Relaxed surfaces of Cs7Cu7O16 (C2/m)

Miller indices refer to the conventional cell with roughly a = 13.7 Å, b = 5.0 Å, c = 20.9 Å, beta = 100.4°. A slab's termination, or an adsorbate's site, needn't be the most stable one. Unless it was free, the lattice is the bulk crystal's, which may come from another functional.

A (11-2) slab (21 Cs, 21 Cu and 48 O atoms), relaxed in r2SCAN+U:
90
Lattice="7.2538 0 0 -0.2752 22.4389 0 0 0 29.6965" pbc="T T F"
Cs -0.196 16.452 8.184
O 4.918 22.032 8.592
O 3.362 19.425 8.826
Cu 4.94 20.256 9.024
Cs 4.914 11.418 9.058
O 6.182 21.613 9.086
O 2.326 17.002 9.384
Cu 3.949 17.807 9.401
O 5.58 18.647 9.566
O 1.296 14.523 9.751
Cu 2.92 15.352 9.885
O 4.545 16.188 9.992
O 0.252 12.041 10.149
Cu 1.871 12.874 10.243
O 3.496 13.688 10.407
Cs 0.991 19.736 10.393
Cs 2.668 6.29 10.586
Cs 5.566 1.536 10.732
O 6.425 9.63 10.727
Cu 0.812 10.436 10.8
O 2.449 11.247 10.838
O 5.322 7.2 11.255
Cu 6.959 8.031 11.375
O 1.337 8.811 11.494
Cs 6.185 14.356 11.569
O 4.592 4.356 11.987
Cu 5.899 5.65 11.966
O 0.247 6.448 12.142
O 5.814 3.921 12.578
Cs 4.02 9.565 12.582
Cs 5.014 18.048 12.593
O 3.43 1.194 12.803
O 1.496 21.08 13.114
Cu 3.068 21.9 13.397
O 4.63 0.769 13.451
Cs 2.879 13.201 13.533
O 0.44 18.668 13.651
Cu 2.031 19.494 13.859
O 3.633 20.355 14.127
O 6.635 16.2 14.167
Cu 0.976 17.067 14.368
O 5.614 13.748 14.617
O 2.573 17.927 14.586
Cs 3.71 3.394 14.848
Cs 0.773 7.943 14.768
Cu -0.055 14.613 14.848
Cs 6.371 21.283 14.928
O 4.571 11.299 15.11
O 1.53 15.479 15.079
Cu 6.168 12.16 15.328
O 0.509 13.027 15.529
O 3.51 8.871 15.57
Cu 5.113 9.732 15.838
O 6.703 10.559 16.045
O 2.789 6.018 16.246
Cs 4.265 16.025 16.163
Cu 4.076 7.327 16.299
O 5.648 8.146 16.582
O 3.989 5.593 16.893
O 1.605 2.866 17.119
Cs 2.13 11.179 17.103
Cs 3.124 19.661 17.115
O 7.172 0.34 17.555
Cu 1.52 1.137 17.731
O 2.827 2.431 17.71
Cs 0.959 14.87 18.127
O 5.807 20.416 18.202
Cu 0.185 21.195 18.322
O 1.822 22.026 18.442
O 4.695 17.979 18.859
Cu 6.332 18.79 18.897
Cs 1.853 5.252 18.964
O 0.719 19.597 18.969
Cs 4.751 0.497 19.111
Cs 6.153 9.491 19.304
O 3.648 15.538 19.29
Cu 5.273 16.352 19.454
O 6.892 17.186 19.547
O 2.599 13.038 19.704
Cu 4.224 13.874 19.811
O 5.848 14.703 19.945
O 1.564 10.579 20.131
Cu 3.195 11.419 20.296
O 4.818 12.224 20.312
O 0.962 7.614 20.61
Cs 2.23 17.808 20.639
Cu 2.204 8.97 20.672
O 3.782 9.801 20.871
O 2.226 7.194 21.105
Cs 0.086 12.775 21.513

A (11-2) slab (21 Cs, 21 Cu and 48 O atoms), relaxed in r2SCAN+U with the first 33 atoms held:
90
Lattice="7.2538 0 0 -0.2752 22.4389 0 0 0 29.3689" pbc="T T F"
Cs 5.725 7.747 12.276
O 4.892 21.954 12.304
O 3.239 19.383 12.627
Cu 4.801 20.231 12.927
O 6.09 21.535 12.943
O 2.212 16.947 13.149
Cs 4.637 11.453 13.321
Cu 3.767 17.826 13.434
O 1.175 14.457 13.687
O 5.352 18.71 13.729
Cu 2.731 15.38 13.955
O 0.166 12.004 14.222
O 4.293 16.287 14.232
Cs 5.482 1.697 14.492
Cs 2.569 6.127 14.532
Cu 1.717 12.916 14.492
Cs 0.866 19.706 14.453
O 6.396 9.546 14.753
O 3.268 13.829 14.763
Cu 0.703 10.453 15.03
O 5.336 7.123 15.256
O 2.26 11.376 15.298
Cu 6.921 8.007 15.551
Cs 6.051 14.38 15.664
O 1.222 8.885 15.836
O 4.598 4.297 16.042
Cu 5.887 5.602 16.058
O 0.196 6.45 16.358
O 3.395 1.212 16.742
O 5.796 3.879 16.681
Cs 3.953 9.444 16.713
Cs 4.963 18.086 16.709
O 1.467 21.08 17.065
O 4.91 17.605 8.376
Cs 6.643 9.728 8.778
Cu 6.361 18.523 8.828
O 3.842 15.164 9.076
Cu 5.414 16.026 9.136
O 0.173 19.8 9.182
O 2.99 12.622 9.316
O 6.98 16.935 9.352
Cu 4.487 13.565 9.634
O 1.958 10.216 9.893
Cs 2.44 17.852 9.907
Cu 3.564 11.056 9.982
O 5.973 14.544 9.981
O 5.142 11.944 10.194
Cs -0.22 22.301 10.21
Cs 4.376 4.518 10.286
O 0.891 7.815 10.439
Cu 2.518 8.632 10.573
O 4.14 9.472 10.669
O 7.043 5.39 10.955
Cs 0.698 12.815 11.049
Cu 1.418 6.226 11.114
O 3.04 7.013 11.279
O 6.318 2.552 11.643
Cu 0.369 3.843 11.663
O 1.959 4.648 11.891
O 0.278 2.102 12.241
Cs 6.733 16.396 12.292
O 4.579 0.851 17.388
Cu 2.918 22.035 17.644
Cs 2.768 13.191 17.743
O 0.338 18.797 17.873
Cu 1.959 19.582 17.988
O 3.589 20.417 18.199
O 6.533 16.321 18.405
Cu 0.865 17.199 18.624
Cs 6.563 21.895 18.649
O 5.501 13.871 18.823
Cs 3.378 3.201 18.859
O 2.439 18.111 18.928
Cs 0.732 7.833 18.959
Cu -0.15 14.711 19.051
O 4.438 11.387 19.331
O 1.434 15.589 19.266
O 2.391 0.202 19.391
Cu 6.06 12.231 19.435
O 0.418 13.079 19.604
O 3.405 8.929 19.805
Cu 5.031 9.78 19.957
O 6.644 10.599 20.002
Cs 4.075 16.07 20.181
O 2.814 5.963 20.31
Cu 4.051 7.327 20.349
O 5.619 8.168 20.554
O 4.067 5.538 20.761
Cs 2.939 20.655 20.956
Cs 1.921 11.138 21.135

A (110) slab (21 Cs, 21 Cu and 48 O atoms), relaxed in r2SCAN+U:
90
Lattice="7.2538 0 0 3.2691 21.0113 0 0 0 31.5211" pbc="T T F"
Cs 6.101 4.257 8.511
O 0.719 1.988 9.069
Cs 8.388 9.529 9.186
O 1.939 1.314 9.327
Cu 2.064 3.134 9.546
O 1.501 4.849 9.564
O 3.684 3.776 10.018
Cu 3.151 5.535 9.984
O 2.634 7.267 10.048
O 4.792 6.196 10.403
Cu 4.282 7.965 10.408
O 3.737 9.705 10.431
Cs 3.303 14.476 10.363
O 5.927 8.693 10.75
Cu 5.357 10.421 10.851
O 4.79 12.136 11.056
Cs 3.268 21.005 11.249
O 6.985 11.105 11.326
Cu 6.416 12.839 11.498
Cs 7.469 6.436 11.695
O 5.831 14.562 11.682
O 8.045 13.565 11.919
Cu 7.457 15.284 12.014
O 6.886 17.011 12.127
O 9.097 15.983 12.487
Cu 8.471 17.67 12.64
Cs 2.423 11.231 12.656
Cs 4.269 4.042 13.012
O 8.481 19.478 12.956
O 9.737 18.865 13.244
O 6.309 1.729 13.596
Cs 4.527 16.583 13.766
O 0.273 1.095 13.981
Cs 6.403 9.394 13.994
Cu 7.585 2.916 14.176
O 7.009 4.623 14.16
Cu 1.363 5.305 14.738
O 8.082 7.036 14.714
O 1.9 3.557 14.772
Cs 8.58 14.22 15.061
Cu 2.434 7.73 15.243
O 1.899 9.476 15.206
O 2.953 5.971 15.279
O 4.037 8.437 15.767
Cu 3.489 10.17 15.761
O 2.942 11.902 15.754
Cs 8.751 20.675 15.761
O 4.025 14.368 16.242
O 5.08 10.863 16.316
Cu 4.545 12.609 16.278
Cs 5.652 6.119 16.46
O 5.078 16.782 16.749
O 6.15 13.303 16.807
Cu 5.616 15.034 16.783
Cu 6.647 17.423 17.345
O 7.224 15.716 17.361
Cs 7.83 10.945 17.527
O 6.705 19.244 17.54
Cs 2.451 3.757 17.755
O 7.923 18.61 17.925
O 4.495 1.474 18.277
Cs 2.71 16.297 18.509
O 5.752 0.861 18.565
Cu 5.762 2.669 18.881
Cs 4.555 9.108 18.865
O 5.136 4.356 19.034
O 7.347 3.328 19.394
Cu 6.776 5.055 19.507
O 6.187 6.774 19.602
O 1.148 5.777 19.839
Cs 6.763 13.903 19.827
Cu 7.817 7.5 20.023
O 7.247 9.235 20.196
Cs 6.979 20.345 20.272
O 2.188 8.203 20.465
Cu 1.621 9.918 20.67
O 8.305 11.646 20.771
O 3.242 10.634 21.09
Cu 2.697 12.374 21.113
O 9.441 14.143 21.118
Cs 3.675 5.863 21.158
O 4.345 13.072 21.474
Cu 3.827 14.805 21.537
O 3.294 16.563 21.503
O 5.478 15.49 21.957
Cu 4.915 17.205 21.975
O 5.04 19.025 22.194
Cs 5.844 10.811 22.335
O 6.259 18.351 22.452
Cs 8.132 16.082 23.01

A (001) slab (14 Cs, 14 Cu and 32 O atoms), relaxed in r2SCAN+U:
60
Lattice="7.2538 0 0 3.5443 9.5013 0 0 0 37.3386" pbc="T T F"
Cs 10.695 9.485 8.559
O 2.034 1.762 9.428
O 3.796 6.766 9.479
O 0.859 2.25 10.062
O 9.863 7.202 10.126
Cu 2.174 1.821 11.26
Cu 3.907 6.685 11.311
O 3.753 1.276 11.943
O 5.466 6.08 11.98
Cs 6.12 3.171 12.283
Cs 7.854 7.837 12.383
O 1.647 2.095 12.963
O 3.368 6.861 13.024
Cu 3.23 1.505 13.686
Cu 4.953 6.257 13.728
O 4.783 0.932 14.413
O 6.511 5.663 14.433
Cs 1.999 4.645 14.632
Cs 3.799 9.423 14.636
O 2.704 1.717 15.408
O 4.438 6.442 15.453
Cu 4.26 1.131 16.164
Cu 6.004 5.861 16.19
O 5.812 0.546 16.934
O 7.565 5.284 16.951
Cs 0.937 2.36 17.716
Cs 2.688 7.109 17.729
O 3.719 1.332 17.901
O 5.475 6.067 17.927
Cu 5.269 0.751 18.659
Cu 7.026 5.486 18.68
O 6.82 0.17 19.411
O 8.576 4.905 19.438
Cs 4.104 3.877 19.623
Cs 5.898 8.63 19.61
O 4.73 0.953 20.388
O 6.483 5.691 20.405
Cu 6.291 0.377 21.149
Cu 8.035 5.106 21.175
O 2.338 4.52 21.931
O 4.148 9.296 21.886
Cs 3.042 1.592 22.707
Cs 4.787 6.316 22.703
O 5.784 0.574 22.905
O 7.512 5.306 22.925
Cu 3.633 9.482 23.611
Cu 1.811 4.732 23.653
O 5.218 8.878 24.314
O 3.394 4.142 24.375
Cs 7.985 7.902 24.956
Cs 6.175 3.066 25.056
O 6.829 0.157 25.358
O 8.542 4.961 25.396
Cu 4.679 9.053 26.028
Cu 2.867 4.416 26.079
O 5.976 8.537 27.212
O 4.182 3.987 27.277
O 3.008 4.475 27.91
O 4.789 8.972 27.859
Cs 5.145 6.253 28.779

A (11-1) slab (21 Cs, 21 Cu and 48 O atoms), relaxed in r2SCAN+U with the first 30 atoms held:
90
Lattice="7.2538 0 0 1.4969 21.2113 0 0 0 29.5668" pbc="T T F"
Cs 5.482 0.731 12.884
Cs 2.569 5.055 13.849
Cs 4.637 10.516 13.78
Cs 6.735 15.563 13.786
O 5.336 5.877 14.766
O 6.396 8.352 14.781
O 7.42 10.866 14.776
O 1.175 13.377 14.765
O 2.212 15.925 14.76
O 3.239 18.416 14.76
O 4.598 2.95 14.944
O 4.892 20.997 14.982
Cu 5.887 4.222 15.232
Cu 6.921 6.68 15.24
Cu 0.703 9.181 15.241
Cu 1.717 11.702 15.231
Cu 2.731 14.224 15.221
Cu 3.767 16.725 15.223
Cu 4.801 19.182 15.23
O 5.796 2.407 15.48
O 6.09 20.455 15.519
O 7.449 4.989 15.702
O 1.222 7.479 15.702
O 2.26 10.027 15.697
O 3.268 12.538 15.686
O 4.293 15.053 15.682
O 5.352 17.527 15.696
Cs 8.119 18.35 16.613
Cs 3.953 7.842 16.677
Cs 6.051 12.888 16.683
Cs 1.763 21.012 8.737
Cs 6.65 9.703 9.01
Cs 1.455 14.719 9.109
Cs 4.491 4.41 9.438
O 7.148 5.128 10.138
O 0.965 7.611 10.146
O 2 10.102 10.136
O 5.059 17.635 10.108
O 6.444 2.155 10.246
O 3.008 12.614 10.185
O 4.008 15.138 10.258
Cu 2.585 8.404 10.443
Cu 3.603 10.912 10.41
O 6.716 20.224 10.354
Cu 0.476 3.464 10.545
Cu 1.513 5.924 10.477
Cu 4.611 13.423 10.5
Cu 5.618 15.928 10.466
Cu 6.635 18.382 10.529
O 4.203 9.216 10.705
O 5.211 11.71 10.732
O 0.397 1.641 10.838
O 3.134 6.678 10.774
O 6.217 14.248 10.801
O 7.244 16.714 10.82
O 2.063 4.229 10.926
O 7.912 19.656 10.917
Cs 5.822 7.165 12.035
Cs 7.896 12.096 12.013
Cs 2.706 17.473 11.988
Cs 3.677 1.504 17.574
Cs 2.803 11.311 18.506
Cs 4.956 16.25 18.473
Cs 0.756 5.713 18.622
O 1.462 19.159 19.424
O 3.442 6.709 19.548
O 4.478 9.194 19.534
O 1.668 0.512 19.604
O 2.858 3.708 19.575
O 5.51 11.73 19.638
O 7.639 16.723 19.576
O 6.54 14.197 19.693
Cu 3.065 19.906 19.793
Cu 4.086 5.043 19.855
Cu 5.071 7.508 19.875
Cu 6.089 10.003 19.861
Cu 2.011 17.468 19.882
O 4.094 3.22 19.995
Cu 7.12 12.501 20.009
Cu 8.165 15 19.954
O 4.373 21.153 20.036
O 6.689 8.292 20.058
O 5.656 5.826 20.212
O 7.692 10.792 20.228
O 2.539 15.773 20.23
O 3.65 18.241 20.176
O 1.471 13.303 20.314
Cs 6.319 19.131 21.046
Cs 1.947 8.588 21.339
Cs 4.083 13.716 21.466
